Relaxed structures: Rb2CdCl2Br2

In Rb2CdCl2Br2, one Br atom in 10 was replaced by Se, Te or I. All runs used one cell of 35 atoms, in which the atoms and the lattice relaxed.

Rb2CdCl2Br2 (I4/mmm), relaxed in r2SCAN (our DFT code):
{"group": "I4/mmm", "cell": {"a": 5.249, "c": 16.962}, "sites": [["Br", "4e", 0, 0, 0.1616], ["Cd", "2a", 0, 0, 0], ["Cl", "4c", 0, 0.5, 0], ["Rb", "4e", 0, 0, 0.3649]]}

Se substituting for Br in Rb2CdCl2Br2 (I4/mmm), 1 in 10, spin-polarized, relaxed in r2SCAN (our DFT code):
{"group": "I4", "cell": {"a": 11.782, "c": 16.917}, "sites": [["Br", "2a", 0, 0, 0.7579], ["Br", "8c", 0.0989, 0.7007, 0.9381], ["Br", "8c", 0.0992, 0.7017, 0.2627], ["Cd", "2a", 0, 0, 0.5967], ["Cd", "8c", 0.0997, 0.7004, 0.1006], ["Cl", "4b", 0, 0.5, 0.1011], ["Cl", "8c", 0.0992, 0.1995, 0.0998], ["Cl", "8c", 0.1017, 0.2027, 0.5998], ["Rb", "2a", 0, 0, 0.2328], ["Rb", "2a", 0, 0, 0.9637], ["Rb", "8c", 0.1004, 0.7002, 0.7345], ["Rb", "8c", 0.1018, 0.6945, 0.4662], ["Se", "2a", 0, 0, 0.4398]]}

Se substituting for Br in Rb2CdCl2Br2 (I4/mmm), 1 in 10, spin-polarized, relaxed in PBEsol (our DFT code):
{"group": "I4", "cell": {"a": 11.704, "c": 16.675}, "sites": [["Br", "2a", 0, 0, 0.5577], ["Br", "8c", 0.0975, 0.7008, 0.7378], ["Br", "8c", 0.099, 0.7025, 0.063], ["Cd", "2a", 0, 0, 0.397], ["Cd", "8c", 0.0996, 0.7004, 0.9006], ["Cl", "4b", 0, 0.5, 0.4016], ["Cl", "8c", 0.0993, 0.1993, 0.8998], ["Cl", "8c", 0.1018, 0.2031, 0.3994], ["Rb", "2a", 0, 0, 0.0328], ["Rb", "2a", 0, 0, 0.7644], ["Rb", "8c", 0.1009, 0.7001, 0.5338], ["Rb", "8c", 0.1019, 0.694, 0.2668], ["Se", "2a", 0, 0, 0.2403]]}

Se substituting for Br in Rb2CdCl2Br2 (I4/mmm), 1 in 10, spin-polarized, relaxed in HSE06 (VASP):
{"group": "I4", "cell": {"a": 11.887, "c": 16.973}, "sites": [["Br", "2a", 0, 0, 0.5568], ["Br", "8c", 0.0982, 0.701, 0.7389], ["Br", "8c", 0.0988, 0.7017, 0.062], ["Cd", "2a", 0, 0, 0.3969], ["Cd", "8c", 0.1, 0.7004, 0.9007], ["Cl", "4b", 0, 0.5, 0.4011], ["Cl", "8c", 0.099, 0.1994, 0.8999], ["Cl", "8c", 0.102, 0.2029, 0.3996], ["Rb", "2a", 0, 0, 0.033], ["Rb", "2a", 0, 0, 0.7636], ["Rb", "8c", 0.1005, 0.7002, 0.5347], ["Rb", "8c", 0.1025, 0.6929, 0.266], ["Se", "2a", 0, 0, 0.2405]]}

Te substituting for Br in Rb2CdCl2Br2 (I4/mmm), 1 in 10, spin-polarized, relaxed in r2SCAN (our DFT code):
{"group": "I4", "cell": {"a": 11.805, "c": 17.01}, "sites": [["Br", "2a", 0, 0, 0.7594], ["Br", "8c", 0.0974, 0.7038, 0.2622], ["Br", "8c", 0.1004, 0.6992, 0.9389], ["Cd", "2a", 0, 0, 0.5997], ["Cd", "8c", 0.1001, 0.7001, 0.101], ["Cl", "4b", 0, 0.5, 0.102], ["Cl", "8c", 0.099, 0.1999, 0.0978], ["Cl", "8c", 0.102, 0.2032, 0.6026], ["Rb", "2a", 0, 0, 0.2235], ["Rb", "2a", 0, 0, 0.963], ["Rb", "8c", 0.1018, 0.6992, 0.7351], ["Rb", "8c", 0.1025, 0.6902, 0.4664], ["Te", "2a", 0, 0, 0.4339]]}

Te substituting for Br in Rb2CdCl2Br2 (I4/mmm), 1 in 10, spin-polarized, relaxed in PBEsol (our DFT code):
{"group": "I4", "cell": {"a": 11.723, "c": 16.761}, "sites": [["Br", "2a", 0, 0, 0.7595], ["Br", "8c", 0.097, 0.7054, 0.2626], ["Br", "8c", 0.099, 0.699, 0.9386], ["Cd", "2a", 0, 0, 0.6001], ["Cd", "8c", 0.0999, 0.7002, 0.101], ["Cl", "4b", 0, 0.5, 0.1029], ["Cl", "8c", 0.0991, 0.1997, 0.0975], ["Cl", "8c", 0.1021, 0.2037, 0.6022], ["Rb", "2a", 0, 0, 0.2234], ["Rb", "2a", 0, 0, 0.9637], ["Rb", "8c", 0.1021, 0.6901, 0.467], ["Rb", "8c", 0.1027, 0.6991, 0.7343], ["Te", "2a", 0, 0, 0.4343]]}

Te substituting for Br in Rb2CdCl2Br2 (I4/mmm), 1 in 10, spin-polarized, relaxed in HSE06 (VASP):
{"group": "I4", "cell": {"a": 11.911, "c": 17.065}, "sites": [["Br", "2a", 0, 0, 0.5587], ["Br", "8c", 0.0968, 0.7039, 0.0613], ["Br", "8c", 0.0996, 0.6991, 0.7397], ["Cd", "2a", 0, 0, 0.4004], ["Cd", "8c", 0.1004, 0.7001, 0.9011], ["Cl", "4b", 0, 0.5, 0.4019], ["Cl", "8c", 0.0987, 0.1996, 0.8977], ["Cl", "8c", 0.1025, 0.2035, 0.4026], ["Rb", "2a", 0, 0, 0.0241], ["Rb", "2a", 0, 0, 0.763], ["Rb", "8c", 0.1023, 0.6989, 0.5351], ["Rb", "8c", 0.1029, 0.6889, 0.2661], ["Te", "2a", 0, 0, 0.2354]]}

I substituting for Br in Rb2CdCl2Br2 (I4/mmm), 1 in 10, relaxed in r2SCAN (our DFT code):
{"group": "I4", "cell": {"a": 11.759, "c": 17.071}, "sites": [["Br", "2a", 0, 0, 0.7633], ["Br", "8c", 0.0988, 0.7009, 0.2609], ["Br", "8c", 0.1011, 0.6991, 0.9394], ["Cd", "2a", 0, 0, 0.6035], ["Cd", "8c", 0.1006, 0.6996, 0.1004], ["Cl", "4b", 0, 0.5, 0.1005], ["Cl", "8c", 0.0998, 0.2004, 0.0984], ["Cl", "8c", 0.1002, 0.2002, 0.6024], ["I", "2a", 0, 0, 0.4324], ["Rb", "2a", 0, 0, 0.2253], ["Rb", "2a", 0, 0, 0.9646], ["Rb", "8c", 0.1011, 0.6989, 0.7356], ["Rb", "8c", 0.1012, 0.6952, 0.4652]]}

I substituting for Br in Rb2CdCl2Br2 (I4/mmm), 1 in 10, relaxed in PBEsol (our DFT code):
{"group": "I4", "cell": {"a": 11.675, "c": 16.832}, "sites": [["Br", "2a", 0, 0, 0.7636], ["Br", "8c", 0.0985, 0.7013, 0.2611], ["Br", "8c", 0.1009, 0.6989, 0.9392], ["Cd", "2a", 0, 0, 0.6036], ["Cd", "8c", 0.1005, 0.6997, 0.1004], ["Cl", "4b", 0, 0.5, 0.1007], ["Cl", "8c", 0.0999, 0.2003, 0.0982], ["Cl", "8c", 0.1002, 0.2003, 0.6025], ["I", "2a", 0, 0, 0.4326], ["Rb", "2a", 0, 0, 0.2248], ["Rb", "2a", 0, 0, 0.9651], ["Rb", "8c", 0.1011, 0.6954, 0.4658], ["Rb", "8c", 0.1013, 0.6988, 0.735]]}

I substituting for Br in Rb2CdCl2Br2 (I4/mmm), 1 in 10, relaxed in HSE06 (VASP):
{"group": "I4", "cell": {"a": 11.857, "c": 17.133}, "sites": [["Br", "2a", 0, 0, 0.7626], ["Br", "8c", 0.0986, 0.7007, 0.2599], ["Br", "8c", 0.1009, 0.6991, 0.9403], ["Cd", "2a", 0, 0, 0.6037], ["Cd", "8c", 0.1006, 0.6996, 0.1004], ["Cl", "4b", 0, 0.5, 0.1003], ["Cl", "8c", 0.0998, 0.2002, 0.0985], ["Cl", "8c", 0.1003, 0.2002, 0.6026], ["I", "2a", 0, 0, 0.4337], ["Rb", "2a", 0, 0, 0.2259], ["Rb", "2a", 0, 0, 0.9643], ["Rb", "8c", 0.1012, 0.6988, 0.7358], ["Rb", "8c", 0.1013, 0.6952, 0.4649]]}
